Relaxed structures: P-3m1 CaZn2P2(0001) on F-43m AlP(111)A

4 cells of CaZn2P2(0001) on 4 of AlP(111)A, with [2-1-10] along [10-1]; the film is strained by −3.5% and −3.5% in the plane and +2.1% along its normal. The learned potential PET-MAD placed the film on the substrate, for up to three pairs of terminations. DFT then relaxed up to 6 Å on each side of the interface, with the rest of the substrate held and the rest of the film rigid, and the same atoms of each slab alone.

The interface (28 Al, 16 Ca, 60 P and 32 Zn atoms), relaxed in r2SCAN+rVV10:
136
Lattice="7.7267 0 0 3.8633 6.6915 0 0 0 61.44" pbc="T T F"
Al 1.931 1.122 6.731
P 9.656 5.578 7.46
P 3.769 2.178 7.63
P 7.817 2.179 7.625
P 5.795 5.691 7.626
Al 5.792 3.353 8.149
Al 9.657 3.514 8.505
Al 7.87 6.611 8.506
Al 11.445 6.611 8.503
P 5.795 3.346 10.618
P 9.659 3.352 10.844
P 7.732 6.688 10.844
P 11.585 6.688 10.843
Al 1.932 1.115 11.568
Al 5.795 1.115 11.568
Al 3.863 4.461 11.568
Al 7.727 4.461 11.568
P 1.932 1.115 13.934
P 5.795 1.115 13.934
P 3.863 4.461 13.934
P 7.727 4.461 13.934
Al 3.863 2.231 14.722
Al 7.727 2.231 14.722
Al 5.795 5.576 14.722
Al 9.658 5.576 14.722
P 3.863 2.231 17.088
P 7.727 2.231 17.088
P 5.795 5.576 17.088
P 9.658 5.576 17.088
Al 0 0 17.877
Al 3.863 0 17.877
Al 1.932 3.346 17.877
Al 5.795 3.346 17.877
P 0 0 20.242
P 3.863 0 20.242
P 1.932 3.346 20.242
P 5.795 3.346 20.242
Al 1.932 1.115 21.031
Al 5.795 1.115 21.031
Al 3.863 4.461 21.031
Al 7.727 4.461 21.031
P 1.92 1.119 23.401
P 5.811 1.118 23.401
P 3.866 4.463 23.393
P 7.729 4.458 23.395
Al 3.866 2.226 24.148
Al 7.729 2.242 24.234
Al 5.799 5.576 24.178
Al 9.659 5.576 24.178
P 3.867 2.216 26.521
P 5.765 5.592 26.535
P 9.695 5.591 26.536
P 7.73 2.255 26.613
Al 7.731 6.644 27.201
Al 1.966 3.383 27.296
Al 5.769 3.384 27.296
Zn 3.867 6.688 27.347
Zn 1.817 1.069 29.431
Zn 5.924 1.068 29.431
Zn 7.734 4.293 29.468
P 2.063 3.334 29.71
P 5.678 3.334 29.71
P 7.733 6.627 29.665
P 3.87 6.463 29.829
Ca 7.734 2.143 31.632
Ca 3.871 2.201 31.602
Ca 5.762 5.48 31.618
Ca 9.707 5.48 31.618
P 1.946 1.04 33.425
P 5.797 1.04 33.425
P 7.735 4.389 33.419
P 3.871 4.384 33.455
Zn 1.94 3.271 34.176
Zn 5.803 3.271 34.176
Zn 3.871 6.617 34.176
Zn 7.735 6.617 34.176
Zn 1.94 1.041 35.959
Zn 5.803 1.041 35.959
Zn 3.872 4.387 35.959
Zn 7.735 4.387 35.959
P 1.94 3.271 36.712
P 5.803 3.271 36.712
P 3.872 6.617 36.712
P 7.735 6.617 36.712
Ca 3.872 2.156 38.534
Ca 7.735 2.156 38.534
Ca 5.803 5.502 38.534
Ca 9.667 5.502 38.534
P 1.94 1.041 40.356
P 5.803 1.041 40.356
P 3.871 4.387 40.356
P 7.735 4.387 40.356
Zn 1.94 3.271 41.109
Zn 5.803 3.271 41.109
Zn 3.871 6.617 41.109
Zn 7.735 6.617 41.109
Zn 1.94 1.041 42.892
Zn 5.803 1.041 42.892
Zn 3.872 4.387 42.892
Zn 7.735 4.387 42.892
P 1.94 3.271 43.646
P 5.803 3.271 43.646
P 3.872 6.617 43.646
P 7.735 6.617 43.646
Ca 3.872 2.156 45.468
Ca 7.735 2.156 45.468
Ca 5.803 5.502 45.468
Ca 9.667 5.502 45.468
P 1.94 1.041 47.289
P 5.803 1.041 47.289
P 3.871 4.387 47.289
P 7.735 4.387 47.289
Zn 1.94 3.271 48.043
Zn 5.803 3.271 48.043
Zn 3.871 6.617 48.043
Zn 7.735 6.617 48.043
Zn 1.94 1.041 49.826
Zn 5.803 1.041 49.826
Zn 3.872 4.387 49.826
Zn 7.735 4.387 49.826
P 1.94 3.271 50.571
P 5.803 3.271 50.571
P 3.871 6.616 50.571
P 7.735 6.616 50.571
Ca 3.871 2.155 52.376
Ca 7.734 2.155 52.376
Ca 5.803 5.501 52.376
Ca 9.666 5.501 52.376
P 1.938 1.039 54.318
P 5.801 1.039 54.318
P 3.87 4.385 54.318
P 7.733 4.385 54.318
Zn 1.939 3.27 54.728
Zn 5.802 3.27 54.728
Zn 3.87 6.615 54.728
Zn 7.734 6.615 54.728

The strained slab of P-3m1 CaZn2P2(0001) alone (16 Ca, 32 P and 32 Zn atoms), relaxed in r2SCAN+rVV10:
80
Lattice="7.7267 0 0 3.8633 6.6915 0 0 0 40.32" pbc="T T F"
Zn 1.945 1.048 7.432
Zn 5.808 1.048 7.432
Zn 3.876 4.394 7.432
Zn 7.74 4.394 7.432
P 1.945 3.279 7.851
P 5.808 3.279 7.851
P 3.876 6.625 7.851
P 7.74 6.625 7.851
Ca 3.876 2.163 9.773
Ca 7.739 2.163 9.773
Ca 5.807 5.509 9.773
Ca 9.671 5.509 9.773
P 1.945 1.048 11.589
P 5.808 1.048 11.589
P 3.877 4.394 11.589
P 7.74 4.394 11.589
Zn 1.944 3.279 12.334
Zn 5.808 3.279 12.334
Zn 3.876 6.625 12.334
Zn 7.739 6.625 12.334
Zn 1.945 1.048 14.117
Zn 5.808 1.048 14.117
Zn 3.877 4.394 14.117
Zn 7.74 4.394 14.117
P 1.945 3.279 14.871
P 5.808 3.279 14.871
P 3.877 6.625 14.871
P 7.74 6.625 14.871
Ca 3.876 2.163 16.692
Ca 7.74 2.163 16.692
Ca 5.808 5.509 16.692
Ca 9.671 5.509 16.692
P 1.944 1.048 18.514
P 5.808 1.048 18.514
P 3.876 4.394 18.514
P 7.739 4.394 18.514
Zn 1.944 3.279 19.268
Zn 5.808 3.279 19.268
Zn 3.876 6.625 19.268
Zn 7.739 6.625 19.268
Zn 1.945 1.048 21.051
Zn 5.808 1.048 21.051
Zn 3.877 4.394 21.051
Zn 7.74 4.394 21.051
P 1.945 3.279 21.805
P 5.808 3.279 21.805
P 3.877 6.625 21.805
P 7.74 6.625 21.805
Ca 3.876 2.163 23.626
Ca 7.74 2.163 23.626
Ca 5.808 5.509 23.626
Ca 9.671 5.509 23.626
P 1.944 1.048 25.448
P 5.808 1.048 25.448
P 3.876 4.394 25.448
P 7.739 4.394 25.448
Zn 1.944 3.279 26.202
Zn 5.808 3.279 26.202
Zn 3.876 6.625 26.202
Zn 7.739 6.625 26.202
Zn 1.945 1.048 27.984
Zn 5.808 1.048 27.984
Zn 3.877 4.394 27.984
Zn 7.74 4.394 27.984
P 1.944 3.278 28.73
P 5.808 3.278 28.73
P 3.876 6.624 28.73
P 7.739 6.624 28.73
Ca 3.876 2.163 30.535
Ca 7.739 2.163 30.535
Ca 5.807 5.508 30.535
Ca 9.671 5.508 30.535
P 1.943 1.047 32.477
P 5.806 1.047 32.477
P 3.875 4.393 32.477
P 7.738 4.393 32.477
Zn 1.944 3.277 32.886
Zn 5.807 3.277 32.886
Zn 3.875 6.623 32.886
Zn 7.739 6.623 32.886

The interface (28 Al, 16 Ca, 60 P and 32 Zn atoms), relaxed in r2SCAN+rVV10:
136
Lattice="7.7267 0 0 3.8633 6.6915 0 0 0 61.44" pbc="T T F"
P 3.901 2.259 6.711
P 7.685 2.257 6.71
P 5.793 5.533 6.709
Al 0.399 0.234 7.703
Al 3.464 0.234 7.704
Al 1.93 2.893 7.703
Al 5.794 3.351 7.671
P 5.795 3.35 10.048
P 9.658 3.374 10.021
P 7.748 6.683 10.023
P 11.57 6.683 10.021
Al 1.931 1.119 10.816
Al 5.796 1.139 10.809
Al 3.88 4.456 10.81
Al 7.71 4.455 10.81
P 1.932 1.115 13.183
P 5.795 1.115 13.183
P 3.863 4.461 13.183
P 7.727 4.461 13.183
Al 3.863 2.231 13.971
Al 7.727 2.231 13.971
Al 5.795 5.576 13.971
Al 9.658 5.576 13.971
P 3.863 2.231 16.337
P 7.727 2.231 16.337
P 5.795 5.576 16.337
P 9.658 5.576 16.337
Al 0 0 17.126
Al 3.863 0 17.126
Al 1.932 3.346 17.126
Al 5.795 3.346 17.126
P 0 0 19.491
P 3.863 0 19.491
P 1.932 3.346 19.491
P 5.795 3.346 19.491
Al 1.932 1.115 20.28
Al 5.795 1.115 20.28
Al 3.863 4.461 20.28
Al 7.727 4.461 20.28
P 7.733 4.455 22.599
P 1.942 1.112 22.68
P 5.8 1.11 22.683
P 3.869 4.45 22.679
Al 7.735 2.265 23.424
Al 5.836 5.549 23.421
Al 9.63 5.547 23.424
Al 3.871 2.224 23.512
P 7.737 2.329 25.794
P 5.872 5.527 25.787
P 9.578 5.513 25.793
P 3.881 2.216 25.923
Al 7.708 0.01 26.042
Al 7.734 6.684 26.748
Al 1.962 3.324 26.759
Al 5.799 3.336 26.752
P 4.025 6.571 28.295
P 1.998 3.288 29.224
P 5.893 3.261 29.215
P 7.832 6.628 29.211
Zn 1.93 0.995 29.277
Zn 6.024 0.966 29.258
Zn 3.953 4.486 29.28
Zn 7.798 4.407 29.645
P 3.939 6.633 30.558
Ca 3.965 2.151 31.498
Ca 7.82 2.291 31.795
Ca 5.981 5.45 31.799
Ca 9.64 5.438 31.796
P 2.045 1.054 33.507
P 5.87 1.052 33.509
P 3.956 4.362 33.507
P 7.819 4.388 33.65
Zn 2.026 3.271 34.297
Zn 5.889 3.271 34.297
Zn 3.957 6.617 34.297
Zn 7.821 6.617 34.297
Zn 2.026 1.04 36.08
Zn 5.89 1.04 36.08
Zn 3.958 4.386 36.08
Zn 7.821 4.386 36.08
P 2.026 3.271 36.834
P 5.89 3.271 36.834
P 3.958 6.617 36.834
P 7.821 6.617 36.834
Ca 3.958 2.155 38.655
Ca 7.821 2.155 38.655
Ca 5.889 5.501 38.655
Ca 9.753 5.501 38.655
P 2.026 1.04 40.477
P 5.889 1.04 40.477
P 3.957 4.386 40.477
P 7.821 4.386 40.477
Zn 2.026 3.271 41.231
Zn 5.889 3.271 41.231
Zn 3.957 6.617 41.231
Zn 7.821 6.617 41.231
Zn 2.026 1.04 43.014
Zn 5.89 1.04 43.014
Zn 3.958 4.386 43.014
Zn 7.821 4.386 43.014
P 2.026 3.271 43.767
P 5.89 3.271 43.767
P 3.958 6.617 43.767
P 7.821 6.617 43.767
Ca 3.958 2.155 45.589
Ca 7.821 2.155 45.589
Ca 5.889 5.501 45.589
Ca 9.753 5.501 45.589
P 2.026 1.04 47.411
P 5.889 1.04 47.411
P 3.957 4.386 47.411
P 7.821 4.386 47.411
Zn 2.026 3.271 48.164
Zn 5.889 3.271 48.164
Zn 3.957 6.617 48.164
Zn 7.821 6.617 48.164
Zn 2.026 1.04 49.947
Zn 5.89 1.04 49.947
Zn 3.958 4.386 49.947
Zn 7.821 4.386 49.947
P 2.026 3.27 50.693
P 5.889 3.27 50.693
P 3.957 6.616 50.693
P 7.821 6.616 50.693
Ca 3.957 2.154 52.498
Ca 7.82 2.154 52.498
Ca 5.889 5.5 52.498
Ca 9.752 5.5 52.498
P 2.024 1.039 54.439
P 5.888 1.039 54.439
P 3.956 4.385 54.439
P 7.819 4.385 54.439
Zn 2.025 3.269 54.849
Zn 5.888 3.269 54.849
Zn 3.957 6.615 54.849
Zn 7.82 6.615 54.849
